Relaxed structures: P-6m2 TaN(10-10) on Fm-3m ZrO2(110)

9 cells of TaN(10-10) on 4 of ZrO2(110), with [1-21-9] along [1-1-1]; the film is strained by +0.1% and −4.0% in the plane and +0.8% along its normal. The learned potential PET-MAD placed the film on the substrate, for up to three pairs of terminations. DFT then relaxed up to 6 Å on each side of the interface, with the rest of the substrate held and the rest of the film rigid, and the same atoms of each slab alone.

The interface (45 N, 88 O, 45 Ta and 44 Zr atoms), relaxed in r2SCAN+rVV10:
222
Lattice="7.1852 5.0807 0 -7.1852 5.0807 0 0 0 44.8" pbc="T T F"
O -5.389 3.863 6.684
O -1.797 3.863 6.684
O 1.796 3.863 6.684
O 5.388 3.863 6.684
O -5.389 6.308 6.684
O -1.796 6.308 6.684
O 1.796 6.308 6.684
O 5.389 6.308 6.684
Zr -3.592 5.079 6.948
Zr 0.001 5.079 6.948
Zr 3.593 5.079 6.948
Zr 0.001 10.16 6.948
Zr -1.795 2.539 8.338
Zr 1.798 2.539 8.338
Zr -1.795 7.62 8.338
Zr 1.798 7.62 8.338
O 0.001 1.272 8.521
O -3.591 3.796 8.52
O 0.002 3.796 8.52
O 3.594 3.796 8.52
O -3.592 6.353 8.521
O 0.001 6.353 8.521
O 3.593 6.353 8.521
O 0.002 8.877 8.52
O -1.796 1.271 10.314
O 1.797 1.271 10.314
O -5.389 3.819 10.315
O -1.796 3.819 10.315
O 1.797 3.819 10.315
O 5.389 3.819 10.315
O -1.796 6.352 10.314
O 1.797 6.352 10.314
Zr 0 0 10.388
Zr -3.593 5.081 10.388
Zr 0 5.081 10.388
Zr 3.592 5.081 10.388
O 0 1.27 12.103
Zr -1.796 2.54 12.103
Zr 1.796 2.54 12.103
O -3.593 3.811 12.103
O 0 3.811 12.103
O 3.593 3.811 12.103
O -3.593 6.351 12.103
O 0 6.351 12.103
O 3.593 6.351 12.103
Zr -1.796 7.621 12.103
Zr 1.796 7.621 12.103
O 0 8.891 12.103
Zr 0 0 13.899
O -1.796 1.27 13.899
O 1.796 1.27 13.899
O -5.389 3.811 13.899
O -1.796 3.811 13.899
O 1.796 3.811 13.899
O 5.389 3.811 13.899
Zr -3.593 5.081 13.899
Zr 0 5.081 13.899
Zr 3.593 5.081 13.899
O -1.796 6.351 13.899
O 1.796 6.351 13.899
O 0 1.27 15.696
Zr -1.796 2.54 15.696
Zr 1.796 2.54 15.696
O -3.593 3.811 15.696
O 0 3.811 15.696
O 3.593 3.811 15.696
O -3.593 6.351 15.696
O 0 6.351 15.696
O 3.593 6.351 15.696
Zr -1.796 7.621 15.696
Zr 1.796 7.621 15.696
O 0 8.891 15.696
Zr 0 0 17.492
O -1.796 1.27 17.492
O 1.796 1.27 17.492
O -5.389 3.811 17.492
O -1.796 3.811 17.492
O 1.796 3.811 17.492
O 5.389 3.811 17.492
Zr -3.593 5.081 17.492
Zr 0 5.081 17.492
Zr 3.593 5.081 17.492
O -1.796 6.351 17.492
O 1.796 6.351 17.492
O 0 1.27 19.288
Zr -1.796 2.54 19.288
Zr 1.796 2.54 19.288
O -3.593 3.811 19.288
O 0 3.811 19.288
O 3.593 3.811 19.288
O -3.593 6.351 19.288
O 0 6.351 19.288
O 3.593 6.351 19.288
Zr -1.796 7.621 19.288
Zr 1.796 7.621 19.288
O 0 8.891 19.288
O 1.836 3.659 21.032
Zr 3.595 5.031 21.038
Zr 0.027 5.092 21.028
O -1.725 6.127 20.982
O -1.812 3.611 21.133
Zr -3.552 5.101 21.087
O -5.438 6.169 21.053
O 1.844 6.186 21.144
O 5.372 6.164 21.143
O -1.808 8.706 21.126
Zr -0.027 10.11 21.088
O 1.679 8.693 21.17
O -3.533 6.806 22.38
O 0.095 1.433 22.842
Zr 1.854 2.535 22.802
O 0.072 4.002 22.813
O -3.695 4.129 22.919
O -0.025 6.583 22.881
Zr -1.681 2.562 22.951
O 3.452 4.131 22.99
Zr -1.85 7.668 23.033
Zr 1.758 7.67 23.013
O 3.642 6.718 23.055
O -0.153 9.101 23.094
O -1.918 6.143 24.433
O -4.974 6.232 24.403
Zr -0.134 5.106 24.522
Zr -6.796 5.318 24.626
Zr 3.732 5.354 24.636
O 1.759 5.884 24.619
O -1.837 3.674 24.663
O 5.629 6.043 24.651
Zr -3.528 4.819 24.84
O 1.754 8.797 24.803
O 0.726 3.091 24.964
O 4.613 3.479 25.05
Ta 0.503 2.871 26.794
N 0.056 4.953 26.94
N 0.872 0.844 26.968
Ta 4.537 3.384 26.953
N 4.019 5.457 27.034
N 2.494 3.174 27.148
N -3.846 4.308 27.076
N -2.328 6.467 27.11
N -0.636 8.832 27.102
N -1.471 2.587 27.235
N 1.696 7.098 27.239
Ta -1.882 4.56 27.843
Ta -0.316 6.859 27.82
Ta 1.314 9.071 27.805
Ta 2.029 5.114 27.882
Ta 6.074 5.711 27.909
Ta -4.292 6.318 27.881
Ta 3.671 7.387 27.85
N -5.106 5.155 29.536
N -1.103 5.697 29.538
N -0.339 1.685 29.635
N -2.688 3.441 29.559
N 1.33 4.052 29.634
N 5.309 4.611 29.611
N 2.885 6.233 29.557
N -3.543 7.347 29.625
N 0.473 7.963 29.553
Ta 1.672 2.036 30.416
Ta -0.678 3.699 30.409
Ta 3.299 4.267 30.423
Ta -3.106 5.416 30.417
Ta 0.89 5.98 30.421
Ta 4.892 6.533 30.436
Ta -1.528 7.686 30.399
Ta 2.482 8.24 30.414
Ta 0.079 9.934 30.43
N 0.888 0.897 32.127
N -1.507 2.591 32.127
N 2.485 3.155 32.127
N -3.902 4.285 32.127
N 0.09 4.849 32.127
N 4.082 5.414 32.127
N -2.305 6.543 32.127
N 1.687 7.107 32.127
N -0.708 8.801 32.127
Ta 0.487 2.873 32.982
Ta 4.479 3.438 32.982
Ta -1.908 4.567 32.982
Ta 2.083 5.132 32.982
Ta 6.075 5.696 32.982
Ta -4.303 6.261 32.982
Ta -0.311 6.825 32.982
Ta 3.68 7.39 32.982
Ta 1.285 9.083 32.982
N -0.313 1.746 34.679
N -2.708 3.439 34.679
N 1.284 4.004 34.679
N 5.275 4.568 34.679
N -5.103 5.133 34.679
N -1.111 5.697 34.679
N 2.88 6.262 34.679
N -3.507 7.391 34.679
N 0.485 7.955 34.679
Ta 1.683 2.028 35.534
Ta -0.712 3.722 35.534
Ta 3.28 4.286 35.534
Ta -3.107 5.415 35.534
Ta 0.885 5.98 35.534
Ta 4.877 6.544 35.534
Ta -1.51 7.673 35.534
Ta 2.482 8.238 35.534
Ta 0.087 9.931 35.534
N 0.883 0.899 37.23
N -1.512 2.593 37.23
N 2.48 3.157 37.23
N -3.907 4.286 37.23
N 0.085 4.851 37.23
N 4.077 5.415 37.23
N -2.31 6.544 37.23
N 1.681 7.109 37.23
N -0.714 8.802 37.23
Ta 0.485 2.879 38.09
Ta 4.477 3.443 38.09
Ta -1.91 4.573 38.09
Ta 2.082 5.137 38.09
Ta 6.074 5.702 38.09
Ta -4.305 6.266 38.09
Ta -0.313 6.831 38.09
Ta 3.679 7.395 38.09
Ta 1.284 9.089 38.09

The strained slab of P-6m2 TaN(10-10) alone (45 N and 45 Ta atoms), relaxed in r2SCAN+rVV10:
90
Lattice="7.1852 5.0807 0 -7.1852 5.0807 0 0 0 24" pbc="T T F"
N 0.879 0.955 6.539
N -1.516 2.648 6.539
N 2.476 3.213 6.539
N -3.911 4.342 6.539
N 0.081 4.907 6.539
N 4.073 5.471 6.539
N -2.314 6.6 6.54
N 1.678 7.165 6.539
N -0.717 8.858 6.539
Ta 0.48 2.931 7.16
Ta 4.472 3.495 7.16
Ta -1.915 4.624 7.16
Ta 2.077 5.189 7.16
Ta 6.069 5.753 7.16
Ta -4.31 6.318 7.16
Ta -0.318 6.883 7.16
Ta 3.674 7.447 7.16
Ta 1.278 9.14 7.16
N -0.318 1.802 8.913
N -2.713 3.495 8.913
N 1.278 4.06 8.913
N 5.27 4.624 8.913
N -5.109 5.189 8.913
N -1.117 5.753 8.913
N 2.875 6.318 8.913
N -3.512 7.447 8.913
N 0.48 8.012 8.913
Ta 1.678 2.084 9.773
Ta -0.718 3.778 9.773
Ta 3.274 4.342 9.773
Ta -3.112 5.471 9.773
Ta 0.879 6.036 9.773
Ta 4.871 6.6 9.773
Ta -1.516 7.729 9.773
Ta 2.476 8.294 9.773
Ta 0.081 9.987 9.773
N 0.879 0.955 11.488
N -1.516 2.649 11.488
N 2.476 3.213 11.488
N -3.911 4.342 11.488
N 0.081 4.907 11.488
N 4.073 5.471 11.488
N -2.314 6.6 11.488
N 1.678 7.165 11.488
N -0.717 8.858 11.488
Ta 0.478 2.931 12.343
Ta 4.47 3.496 12.343
Ta -1.917 4.625 12.343
Ta 2.075 5.189 12.343
Ta 6.066 5.754 12.343
Ta -4.312 6.318 12.343
Ta -0.32 6.883 12.343
Ta 3.671 7.447 12.343
Ta 1.276 9.141 12.343
N -0.322 1.803 14.04
N -2.717 3.497 14.04
N 1.275 4.061 14.04
N 5.267 4.626 14.04
N -5.112 5.19 14.04
N -1.12 5.755 14.04
N 2.872 6.319 14.04
N -3.515 7.449 14.04
N 0.476 8.013 14.04
Ta 1.675 2.086 14.895
Ta -0.72 3.779 14.895
Ta 3.272 4.344 14.895
Ta -3.115 5.473 14.895
Ta 0.876 6.037 14.895
Ta 4.868 6.602 14.895
Ta -1.519 7.731 14.895
Ta 2.473 8.295 14.895
Ta 0.078 9.989 14.895
N 0.874 0.957 16.591
N -1.521 2.65 16.591
N 2.471 3.215 16.591
N -3.916 4.344 16.591
N 0.076 4.909 16.591
N 4.068 5.473 16.591
N -2.319 6.602 16.591
N 1.673 7.167 16.591
N -0.722 8.86 16.591
Ta 0.476 2.937 17.451
Ta 4.468 3.501 17.451
Ta -1.919 4.63 17.451
Ta 2.073 5.195 17.451
Ta 6.065 5.759 17.451
Ta -4.314 6.324 17.451
Ta -0.322 6.888 17.451
Ta 3.67 7.453 17.451
Ta 1.275 9.146 17.451
